Relaxed structures: P42/mnm TiO2(100) on P63/mmc BaAgP(10-12)

4 cells of TiO2(100) on 1 of BaAgP(10-12), with [010] along [1-210]; the film is strained by −0.4% and −2.3% in the plane and +1.7% along its normal. The learned potential PET-MAD placed the film on the substrate, for up to three pairs of terminations. DFT then relaxed up to 6 Å on each side of the interface, with the rest of the substrate held and the rest of the film rigid, and the same atoms of each slab alone.

The interface (16 Ag, 16 Ba, 64 O, 16 P and 32 Ti atoms), relaxed in r2SCAN+rVV10:
144
Lattice="4.4837 0 0 0 11.7853 0 0 0 56" pbc="T T F"
Ag 2.244 2.497 7.499
Ba 2.244 5.826 7.505
P 0.003 8.078 7.476
Ba 4.481 11.404 7.787
Ag 2.246 9.007 8.148
P 0.002 3.055 8.15
Ag 0.003 4.906 10.05
P 2.244 10.854 10.085
Ba 2.24 2.372 10.71
Ba 4.483 8.237 10.657
P 2.243 5.676 11.09
Ag 0.004 11.634 11.126
P 0 1.511 13.072
Ag 2.242 7.404 13.072
Ba 0 4.884 13.558
Ba 2.242 10.777 13.558
Ag 2.242 2.364 14.045
P 0 8.257 14.045
P 2.242 4.07 15.992
Ag 0 9.963 15.992
Ba 0 1.55 16.479
Ba 2.242 7.443 16.479
Ag 0 4.923 16.966
P 2.242 10.816 16.966
Ag 2.242 0.736 18.913
P 0 6.629 18.913
Ba 2.242 4.109 19.4
Ba 0 10.002 19.4
P 0 1.589 19.887
Ag 2.242 7.482 19.887
Ag 0 3.295 21.834
P 2.242 9.188 21.834
Ba 2.242 0.775 22.321
Ba 0 6.668 22.321
P 2.242 4.148 22.807
Ag 0 10.041 22.807
P 4.48 11.706 24.739
Ag 2.244 5.818 24.894
Ba 0.026 3.337 25.163
Ba 2.248 9.169 25.261
Ag 2.222 0.779 25.686
P 0.002 6.657 25.768
P 2.312 2.644 27.423
Ag 0.049 8.27 27.71
Ba 4.375 11.688 28.167
Ag 0.083 3.074 28.318
Ba 2.59 5.777 28.583
P 2.238 9.169 28.57
O 0.245 7.154 30.146
O 0.173 4.449 30.304
O 0.194 1.397 30.374
O 0.066 10.406 30.411
Ti 1.101 8.873 30.67
Ti 0.689 2.931 31.367
Ti 0.731 5.931 31.464
Ti 0.765 11.747 31.52
O 1.917 7.376 31.929
O 1.888 4.42 32.035
O 1.951 10.298 31.959
O 1.884 1.506 32.111
O 4.021 2.957 32.737
O 4.036 0.015 32.842
O 4.001 5.899 32.786
O 4.005 8.824 32.791
Ti 3.025 7.454 33.538
Ti 3.05 10.219 33.536
Ti 2.945 1.443 33.683
Ti 2.945 4.451 33.657
O 2.051 5.891 34.425
O 2.061 8.841 34.427
O 2.058 11.783 34.44
O 2.082 2.961 34.466
O 4.323 1.493 35.075
O 4.32 4.417 35.06
O 4.316 7.361 35.074
O 4.32 10.319 35.08
Ti 0.741 0.002 35.945
Ti 0.741 2.948 35.945
Ti 0.741 5.894 35.945
Ti 0.741 8.841 35.945
O 1.637 1.478 36.842
O 1.637 4.425 36.842
O 1.637 7.371 36.842
O 1.637 10.317 36.842
O 3.876 0.009 37.38
O 3.876 2.955 37.38
O 3.876 5.902 37.38
O 3.876 8.848 37.38
Ti 2.982 1.476 38.277
Ti 2.982 4.423 38.277
Ti 2.982 7.369 38.277
Ti 2.982 10.315 38.277
O 2.088 0.001 39.176
O 2.088 2.947 39.176
O 2.088 5.893 39.176
O 2.088 8.84 39.176
O 4.332 1.471 39.712
O 4.332 4.418 39.712
O 4.332 7.364 39.712
O 4.332 10.31 39.712
Ti 0.741 0.002 40.61
Ti 0.741 2.948 40.61
Ti 0.741 5.894 40.61
Ti 0.741 8.841 40.61
O 1.637 1.478 41.508
O 1.637 4.425 41.508
O 1.637 7.371 41.508
O 1.637 10.317 41.508
O 3.876 0.009 42.045
O 3.876 2.955 42.045
O 3.876 5.902 42.045
O 3.876 8.848 42.045
Ti 2.982 1.476 42.942
Ti 2.982 4.423 42.942
Ti 2.982 7.369 42.942
Ti 2.982 10.315 42.942
O 2.124 0.007 43.837
O 2.124 2.953 43.837
O 2.124 5.899 43.837
O 2.124 8.846 43.837
O 4.359 1.48 44.412
O 4.359 4.426 44.412
O 4.359 7.373 44.412
O 4.359 10.319 44.412
Ti 0.709 0.007 45.294
Ti 0.709 2.953 45.294
Ti 0.709 5.899 45.294
Ti 0.709 8.846 45.294
O 1.757 1.479 46.143
O 1.757 4.425 46.143
O 1.757 7.372 46.143
O 1.757 10.318 46.143
O 4.1 0.008 46.794
O 4.1 2.954 46.794
O 4.1 5.9 46.794
O 4.1 8.847 46.794
Ti 2.903 1.473 47.565
Ti 2.903 4.42 47.565
Ti 2.903 7.366 47.565
Ti 2.903 10.312 47.565
O 2.375 0.004 48.53
O 2.375 2.951 48.53
O 2.375 5.897 48.53
O 2.375 8.843 48.53

The strained slab of P42/mnm TiO2(100) alone (64 O and 32 Ti atoms), relaxed in r2SCAN+rVV10:
96
Lattice="4.4837 0 0 0 11.7853 0 0 0 32" pbc="T T F"
O 0.129 1.482 6.915
O 0.129 4.428 6.915
O 0.13 7.375 6.915
O 0.13 10.321 6.915
Ti 0.661 0.009 7.877
Ti 0.661 2.955 7.878
Ti 0.661 5.901 7.877
Ti 0.661 8.847 7.877
O 1.853 1.483 8.651
O 1.853 4.429 8.651
O 1.853 7.376 8.651
O 1.853 10.322 8.651
O 4.002 0.009 9.31
O 4.002 2.956 9.31
O 4.002 5.902 9.31
O 4.003 8.848 9.31
Ti 2.955 1.482 10.149
Ti 2.956 4.429 10.148
Ti 2.955 7.376 10.148
Ti 2.956 10.322 10.148
O 2.106 0.009 11.029
O 2.106 2.956 11.029
O 2.106 5.902 11.029
O 2.106 8.849 11.029
O 4.35 1.483 11.616
O 4.35 4.429 11.616
O 4.35 7.376 11.616
O 4.35 10.322 11.616
Ti 0.74 0.006 12.501
Ti 0.74 2.953 12.501
Ti 0.74 5.899 12.501
Ti 0.74 8.845 12.501
O 1.636 1.483 13.398
O 1.636 4.429 13.398
O 1.636 7.376 13.398
O 1.636 10.322 13.398
O 3.876 0.014 13.936
O 3.876 2.96 13.936
O 3.876 5.906 13.936
O 3.876 8.853 13.936
Ti 2.982 1.481 14.833
Ti 2.982 4.427 14.833
Ti 2.982 7.374 14.833
Ti 2.982 10.32 14.833
O 2.088 0.005 15.732
O 2.088 2.952 15.732
O 2.088 5.898 15.732
O 2.088 8.845 15.732
O 4.332 1.476 16.268
O 4.332 4.422 16.268
O 4.332 7.369 16.268
O 4.332 10.315 16.268
Ti 0.74 0.006 17.166
Ti 0.74 2.953 17.166
Ti 0.74 5.899 17.166
Ti 0.74 8.845 17.166
O 1.636 1.483 18.064
O 1.636 4.429 18.064
O 1.636 7.376 18.064
O 1.636 10.322 18.064
O 3.876 0.014 18.601
O 3.876 2.96 18.601
O 3.876 5.906 18.601
O 3.876 8.853 18.601
Ti 2.982 1.481 19.498
Ti 2.982 4.427 19.498
Ti 2.982 7.374 19.498
Ti 2.982 10.32 19.498
O 2.123 0.011 20.393
O 2.123 2.958 20.393
O 2.123 5.904 20.393
O 2.123 8.851 20.393
O 4.359 1.485 20.968
O 4.359 4.431 20.968
O 4.359 7.377 20.968
O 4.359 10.324 20.968
Ti 0.708 0.011 21.85
Ti 0.708 2.958 21.85
Ti 0.708 5.904 21.85
Ti 0.708 8.85 21.85
O 1.757 1.484 22.699
O 1.757 4.43 22.699
O 1.757 7.376 22.699
O 1.757 10.323 22.699
O 4.1 0.013 23.351
O 4.1 2.959 23.351
O 4.1 5.905 23.351
O 4.1 8.852 23.351
Ti 2.903 1.478 24.121
Ti 2.903 4.425 24.121
Ti 2.903 7.371 24.121
Ti 2.903 10.317 24.121
O 2.375 0.009 25.086
O 2.375 2.955 25.086
O 2.375 5.902 25.086
O 2.375 8.848 25.086
